Relaxed structures from a DFT study of CH3C(O)CHC(CH2)O adsorbed on Ru(10-11)

They can include metastable forms and reference structures, such as a clean host or a free molecule. Learned potentials proposed many of the starting structures, and made any amorphous part.

A slab (C5H6O2Ru56), relaxed in rev-vdW-DF2 with the first 28 atoms held:
69
Lattice="9.7555 0 0 -4.8777 9.4871 0 0 0 25" pbc="T T F"
Ru 3.493 0 6
Ru 8.371 1.355 6
Ru 3.493 2.711 6
Ru -1.385 4.066 6
Ru 3.493 5.421 6
Ru -1.385 6.777 6
Ru 3.493 8.132 6
Ru 0.866 0 6.343
Ru 5.743 1.355 6.343
Ru 0.866 2.711 6.343
Ru 5.744 4.066 6.343
Ru 0.866 5.421 6.343
Ru 5.744 6.777 6.343
Ru 0.866 8.132 6.343
Ru 7.241 0 8.058
Ru 2.363 1.355 8.058
Ru 7.241 2.711 8.058
Ru 2.363 4.066 8.058
Ru -2.515 5.421 8.058
Ru 2.363 6.777 8.058
Ru -2.515 8.132 8.058
Ru 4.614 0 8.401
Ru -0.264 1.355 8.401
Ru 4.614 2.711 8.401
Ru -0.264 4.066 8.401
Ru 4.614 5.421 8.401
Ru -0.264 6.777 8.401
Ru 4.614 8.132 8.401
Ru 1.214 2.721 10.149
Ru 1.221 5.431 10.12
Ru 1.225 8.131 10.141
Ru 1.217 0.002 10.15
Ru 6.096 1.359 10.151
Ru 6.121 4.072 10.172
Ru 6.117 6.795 10.182
Ru 8.351 0.004 10.491
Ru 3.462 1.353 10.481
Ru 8.349 2.712 10.488
Ru 3.489 4.084 10.483
Ru -1.387 5.415 10.467
Ru 3.478 6.772 10.485
Ru -1.406 8.144 10.478
Ru 0.124 1.377 12.143
Ru 5.002 2.699 12.134
Ru 0.157 4.067 12.13
Ru 5.01 5.409 12.137
Ru 0.156 6.79 12.116
Ru 0.157 9.479 12.142
Ru 4.999 8.151 12.172
Ru 2.352 0.039 12.415
Ru 7.215 1.381 12.424
Ru 2.349 2.699 12.411
Ru 7.272 4.022 12.491
Ru 2.348 5.39 12.499
Ru -2.464 6.824 12.528
Ru 2.341 8.183 12.509
O 3.891 7.693 13.956
O -2.235 5.462 14.111
C 3.887 6.361 14.246
C 5.141 5.63 14.259
C 6.462 6.282 14.421
C 2.638 5.757 14.615
H 5.074 4.639 14.733
H 1.868 6.439 14.985
H 2.699 4.803 15.147
H -2.042 7.681 15.487
H -3.795 8.051 15.535
C -3.048 7.245 15.554
H -3.137 6.71 16.517

A slab (C5H6O2Ru56), relaxed in rev-vdW-DF2 with the first 28 atoms held:
69
Lattice="9.7555 0 0 -4.8777 9.4871 0 0 0 25" pbc="T T F"
Ru 3.493 0 6
Ru 8.371 1.355 6
Ru 3.493 2.711 6
Ru -1.385 4.066 6
Ru 3.493 5.421 6
Ru -1.385 6.777 6
Ru 3.493 8.132 6
Ru 0.866 0 6.343
Ru 5.743 1.355 6.343
Ru 0.866 2.711 6.343
Ru 5.744 4.066 6.343
Ru 0.866 5.421 6.343
Ru 5.744 6.777 6.343
Ru 0.866 8.132 6.343
Ru 7.241 0 8.058
Ru 2.363 1.355 8.058
Ru 7.241 2.711 8.058
Ru 2.363 4.066 8.058
Ru -2.515 5.421 8.058
Ru 2.363 6.777 8.058
Ru -2.515 8.132 8.058
Ru 4.614 0 8.401
Ru -0.264 1.355 8.401
Ru 4.614 2.711 8.401
Ru -0.264 4.066 8.401
Ru 4.614 5.421 8.401
Ru -0.264 6.777 8.401
Ru 4.614 8.132 8.401
Ru 6.11 4.07 10.145
Ru 6.089 6.783 10.138
Ru 1.218 8.142 10.149
Ru 1.226 0.01 10.172
Ru 6.115 1.36 10.15
Ru 1.23 2.72 10.164
Ru 1.215 5.425 10.16
Ru 8.369 0.021 10.493
Ru 3.459 1.36 10.488
Ru -1.362 2.709 10.481
Ru 3.462 4.072 10.477
Ru -1.398 5.415 10.496
Ru 3.463 6.775 10.477
Ru -1.41 8.134 10.484
Ru 5.033 0.009 12.127
Ru 5.016 2.715 12.115
Ru 5.023 5.42 12.125
Ru 0.13 6.804 12.139
Ru 4.985 8.102 12.129
Ru 0.119 1.342 12.183
Ru 0.122 4.108 12.198
Ru 2.382 5.486 12.422
Ru -2.549 6.77 12.404
Ru 2.343 8.136 12.423
Ru 7.204 1.31 12.488
Ru 2.464 2.745 12.463
Ru 7.194 4.131 12.485
Ru -2.476 9.429 12.49
O 7.795 2.735 13.982
C -0.597 2.819 14.143
C 0.077 1.536 14.333
H -1.977 9.126 14.339
C -0.04 4.125 14.365
C 1.511 1.423 14.505
O 2.295 2.476 14.473
H 9.212 0.732 14.74
H -0.77 4.881 14.669
H 0.921 4.171 14.879
C 2.118 0.157 15.026
H -3.501 8.888 15.307
H 2.776 0.408 15.874

A slab (C5H6O2Ru56), relaxed in rev-vdW-DF2 with the first 28 atoms held:
69
Lattice="9.7555 0 0 -4.8777 9.4871 0 0 0 25" pbc="T T F"
Ru 3.493 0 6
Ru 8.371 1.355 6
Ru 3.493 2.711 6
Ru -1.385 4.066 6
Ru 3.493 5.421 6
Ru -1.385 6.777 6
Ru 3.493 8.132 6
Ru 0.866 0 6.343
Ru 5.743 1.355 6.343
Ru 0.866 2.711 6.343
Ru 5.744 4.066 6.343
Ru 0.866 5.421 6.343
Ru 5.744 6.777 6.343
Ru 0.866 8.132 6.343
Ru 7.241 0 8.058
Ru 2.363 1.355 8.058
Ru 7.241 2.711 8.058
Ru 2.363 4.066 8.058
Ru -2.515 5.421 8.058
Ru 2.363 6.777 8.058
Ru -2.515 8.132 8.058
Ru 4.614 0 8.401
Ru -0.264 1.355 8.401
Ru 4.614 2.711 8.401
Ru -0.264 4.066 8.401
Ru 4.614 5.421 8.401
Ru -0.264 6.777 8.401
Ru 4.614 8.132 8.401
Ru 1.215 2.713 10.145
Ru 6.095 4.067 10.147
Ru 1.215 5.426 10.143
Ru 1.22 8.135 10.139
Ru 1.219 0.009 10.162
Ru 6.116 1.359 10.152
Ru 6.099 6.791 10.15
Ru 3.489 1.341 10.508
Ru 8.345 2.722 10.477
Ru 3.457 4.059 10.476
Ru -1.414 5.431 10.485
Ru 3.486 6.783 10.475
Ru -1.377 8.154 10.505
Ru 3.47 9.467 10.472
Ru 0.106 1.392 12.119
Ru 5.02 2.749 12.135
Ru 0.126 4.079 12.136
Ru 5.002 5.416 12.131
Ru 0.117 6.753 12.136
Ru 5.034 0.031 12.19
Ru 5.035 8.152 12.17
Ru 2.352 2.738 12.412
Ru 7.215 4.089 12.422
Ru 2.336 5.39 12.409
Ru -2.506 6.729 12.417
Ru 2.366 0.034 12.457
Ru 2.359 8.026 12.53
Ru 7.205 1.391 12.585
O 8.844 1.016 13.937
O 5.975 0.462 14.079
C -4.299 8.639 14.249
C 4.105 9.18 14.194
C 1.572 8.728 14.508
H -3.535 9.411 14.504
C 2.962 8.408 14.613
H 5.59 7.724 14.835
H -0.404 7.957 14.88
H 3.192 7.477 15.139
C 0.585 7.978 15.361
H 0.915 6.945 15.536
H 0.485 8.492 16.333

A slab (C5H6O2Ru56), relaxed in rev-vdW-DF2 with the first 28 atoms held:
69
Lattice="9.7555 0 0 -4.8777 9.4871 0 0 0 25" pbc="T T F"
Ru 3.493 0 6
Ru 8.371 1.355 6
Ru 3.493 2.711 6
Ru -1.385 4.066 6
Ru 3.493 5.421 6
Ru -1.385 6.777 6
Ru 3.493 8.132 6
Ru 0.866 0 6.343
Ru 5.743 1.355 6.343
Ru 0.866 2.711 6.343
Ru 5.744 4.066 6.343
Ru 0.866 5.421 6.343
Ru 5.744 6.777 6.343
Ru 0.866 8.132 6.343
Ru 7.241 0 8.058
Ru 2.363 1.355 8.058
Ru 7.241 2.711 8.058
Ru 2.363 4.066 8.058
Ru -2.515 5.421 8.058
Ru 2.363 6.777 8.058
Ru -2.515 8.132 8.058
Ru 4.614 0 8.401
Ru -0.264 1.355 8.401
Ru 4.614 2.711 8.401
Ru -0.264 4.066 8.401
Ru 4.614 5.421 8.401
Ru -0.264 6.777 8.401
Ru 4.614 8.132 8.401
Ru 6.113 1.363 10.147
Ru 6.094 4.077 10.144
Ru 1.22 2.715 10.156
Ru 1.231 5.428 10.157
Ru 6.095 6.786 10.158
Ru 1.239 8.141 10.152
Ru -3.664 9.486 10.164
Ru 3.467 1.367 10.468
Ru 8.366 2.699 10.492
Ru 3.464 4.077 10.489
Ru -1.399 5.423 10.468
Ru 3.474 6.788 10.486
Ru -1.409 8.143 10.459
Ru 3.491 9.48 10.494
Ru 5.004 0.008 12.109
Ru 5.018 2.718 12.119
Ru 0.144 4.096 12.133
Ru 0.118 6.786 12.115
Ru 0.132 1.384 12.196
Ru 5.03 5.408 12.154
Ru 5.016 8.114 12.233
Ru 2.427 0.001 12.42
Ru 2.38 2.74 12.422
Ru 7.237 4.073 12.403
Ru -2.469 6.757 12.416
Ru 7.204 1.447 12.484
Ru 2.356 5.384 12.492
Ru 2.298 8.139 12.537
O 7.752 0.118 14.006
O 2.892 6.767 14.026
C 9.104 0.022 14.165
C 4.224 6.91 14.282
C 0.092 1.246 14.361
C 4.833 8.213 14.394
H -0.491 2.088 14.746
H 4.577 4.804 14.744
H 1.068 1.132 14.847
H -3.966 8.231 14.924
C 4.793 5.806 15.147
H 5.878 5.909 15.278
H 4.301 5.882 16.136

A slab (C5H6O2Ru56), relaxed in rev-vdW-DF2 with the first 28 atoms held:
69
Lattice="9.7555 0 0 -4.8777 9.4871 0 0 0 25" pbc="T T F"
Ru 3.493 0 6
Ru 8.371 1.355 6
Ru 3.493 2.711 6
Ru -1.385 4.066 6
Ru 3.493 5.421 6
Ru -1.385 6.777 6
Ru 3.493 8.132 6
Ru 0.866 0 6.343
Ru 5.743 1.355 6.343
Ru 0.866 2.711 6.343
Ru 5.744 4.066 6.343
Ru 0.866 5.421 6.343
Ru 5.744 6.777 6.343
Ru 0.866 8.132 6.343
Ru 7.241 0 8.058
Ru 2.363 1.355 8.058
Ru 7.241 2.711 8.058
Ru 2.363 4.066 8.058
Ru -2.515 5.421 8.058
Ru 2.363 6.777 8.058
Ru -2.515 8.132 8.058
Ru 4.614 0 8.401
Ru -0.264 1.355 8.401
Ru 4.614 2.711 8.401
Ru -0.264 4.066 8.401
Ru 4.614 5.421 8.401
Ru -0.264 6.777 8.401
Ru 4.614 8.132 8.401
Ru 6.103 1.358 10.144
Ru 1.231 5.421 10.136
Ru 1.212 8.137 10.146
Ru 1.217 0.007 10.156
Ru 1.236 2.731 10.154
Ru 6.106 4.063 10.168
Ru 6.112 6.779 10.172
Ru 8.343 0.016 10.479
Ru 3.467 1.358 10.48
Ru 8.354 2.72 10.487
Ru 3.484 4.078 10.472
Ru -1.419 5.428 10.49
Ru 3.479 6.79 10.472
Ru -1.42 8.131 10.487
Ru 0.162 1.391 12.149
Ru 4.982 2.671 12.113
Ru 4.967 5.431 12.133
Ru 0.141 6.784 12.134
Ru 5.008 8.17 12.133
Ru 0.119 9.465 12.13
Ru 0.163 4.082 12.153
Ru 2.334 0.007 12.426
Ru 7.252 1.315 12.414
Ru 2.334 8.162 12.412
Ru 2.357 2.714 12.531
Ru 7.277 4.013 12.543
Ru 2.33 5.473 12.468
Ru -2.477 6.779 12.514
O 4.161 2.994 13.999
C 4.817 4.171 14.167
C 4.065 5.393 14.15
H 2.973 5.229 14.411
O -2.863 6.375 14.441
C 6.242 4.035 14.524
C -2.546 5.087 14.643
H 4.483 6.257 14.673
H 6.481 3.088 15.021
H -0.468 5.459 15.063
H -1 3.798 15.463
C -1.297 4.854 15.457
H -1.494 5.178 16.494
